Relaxed structures: Ir(001) on TiO2(101) (anatase structure)

The metal film is strained to fit the substrate, and the learned potential PET-MAD placed it. DFT then relaxed the substrate's upper half and the film's two nearest planes, with the rest of the film rigid.

The substrate's slab alone (48 O and 24 Ti atoms), relaxed in r2SCAN+rVV10:
72
Lattice="-4.1556 3.5429 0 -9.3766 -10.6286 0 0 0 27.7381" pbc="T T F"
O -9.373 -8.618 5.5
O -8.068 -5.075 5.5
O -6.762 -1.533 5.5
O -5.457 2.01 5.5
O -10.72 -6.11 6.119
O -9.415 -2.567 6.119
O -3.954 -2.567 6.119
O -2.648 0.976 6.119
Ti -10.883 -8.061 6.312
Ti -9.578 -4.518 6.312
Ti -4.117 -4.518 6.312
Ti -2.812 -0.976 6.312
O -12.723 -7.383 6.901
O -7.262 -7.383 6.901
O -5.957 -3.84 6.901
O -4.652 -0.298 6.901
Ti -8.261 -9.027 6.95
Ti -6.956 -5.484 6.95
Ti -5.651 -1.941 6.95
Ti -4.346 1.602 6.95
O -10.04 -8.372 7.853
O -8.734 -4.829 7.853
O -7.429 -1.286 7.853
O -1.968 -1.286 7.853
O -12.087 -5.606 8.957
O -6.627 -5.606 8.957
O -5.321 -2.063 8.957
O -4.016 1.48 8.957
Ti -9.616 -8.528 9.723
Ti -8.311 -4.986 9.723
Ti -7.006 -1.443 9.723
Ti -1.545 -1.443 9.723
O -9.312 -6.629 9.87
O -8.007 -3.086 9.87
O -6.702 0.457 9.87
O -1.241 0.457 9.87
O -11.373 -7.881 10.398
O -10.067 -4.338 10.398
O -4.607 -4.338 10.398
O -3.301 -0.796 10.398
Ti -11.104 -5.968 10.512
Ti -5.644 -5.968 10.512
Ti -4.338 -2.426 10.512
Ti -3.033 1.117 10.512
O -8.591 -8.906 11.332
O -7.286 -5.363 11.332
O -5.981 -1.82 11.332
O -4.675 1.723 11.332
O -10.64 -6.139 12.423
O -9.335 -2.596 12.423
O -3.875 -2.596 12.423
O -2.569 0.947 12.423
Ti -8.225 -9.041 13.365
O -13.389 -7.138 13.384
O -7.928 -7.138 13.384
Ti -6.919 -5.498 13.365
O -6.623 -3.595 13.384
Ti -5.614 -1.955 13.365
O -5.318 -0.052 13.384
Ti -4.309 1.587 13.365
Ti -9.77 -6.46 13.938
Ti -8.464 -2.917 13.938
Ti -3.003 -2.917 13.938
Ti -1.698 0.626 13.938
O -9.94 -8.409 14.149
O -8.634 -4.866 14.149
O -7.329 -1.323 14.149
O -1.869 -1.323 14.149
O -11.274 -5.906 14.79
O -5.813 -5.906 14.79
O -4.508 -2.363 14.79
O -3.202 1.18 14.79

The strained film alone (40 Ir atoms), relaxed in r2SCAN+rVV10:
40
Lattice="-4.1556 3.5429 0 -9.3766 -10.6286 0 0 0 27.7381" pbc="T T F"
Ir -7.885 -8.415 17.255
Ir -9.963 -6.644 17.255
Ir -6.01 -6.29 17.255
Ir -8.087 -4.518 17.255
Ir -4.134 -4.164 17.255
Ir -6.212 -2.392 17.255
Ir -2.259 -2.038 17.256
Ir -4.337 -0.267 17.255
Ir -0.384 0.088 17.255
Ir -2.461 1.859 17.255
Ir -9.861 -8.592 19.022
Ir -11.939 -6.821 19.022
Ir -7.986 -6.467 19.022
Ir -10.063 -4.695 19.022
Ir -6.11 -4.341 19.022
Ir -8.188 -2.569 19.022
Ir -4.235 -2.215 19.022
Ir -6.313 -0.444 19.022
Ir -2.36 -0.089 19.022
Ir -4.437 1.682 19.022
Ir -7.884 -8.414 20.917
Ir -9.962 -6.643 20.917
Ir -6.009 -6.289 20.917
Ir -8.086 -4.517 20.917
Ir -4.133 -4.163 20.917
Ir -6.211 -2.391 20.917
Ir -2.258 -2.037 20.917
Ir -4.336 -0.266 20.917
Ir -0.383 0.089 20.917
Ir -2.46 1.86 20.917
Ir -9.86 -8.591 22.834
Ir -11.938 -6.82 22.834
Ir -7.985 -6.466 22.834
Ir -10.063 -4.694 22.834
Ir -6.11 -4.34 22.834
Ir -8.188 -2.569 22.834
Ir -4.234 -2.214 22.834
Ir -6.312 -0.443 22.834
Ir -2.359 -0.089 22.834
Ir -4.437 1.683 22.834
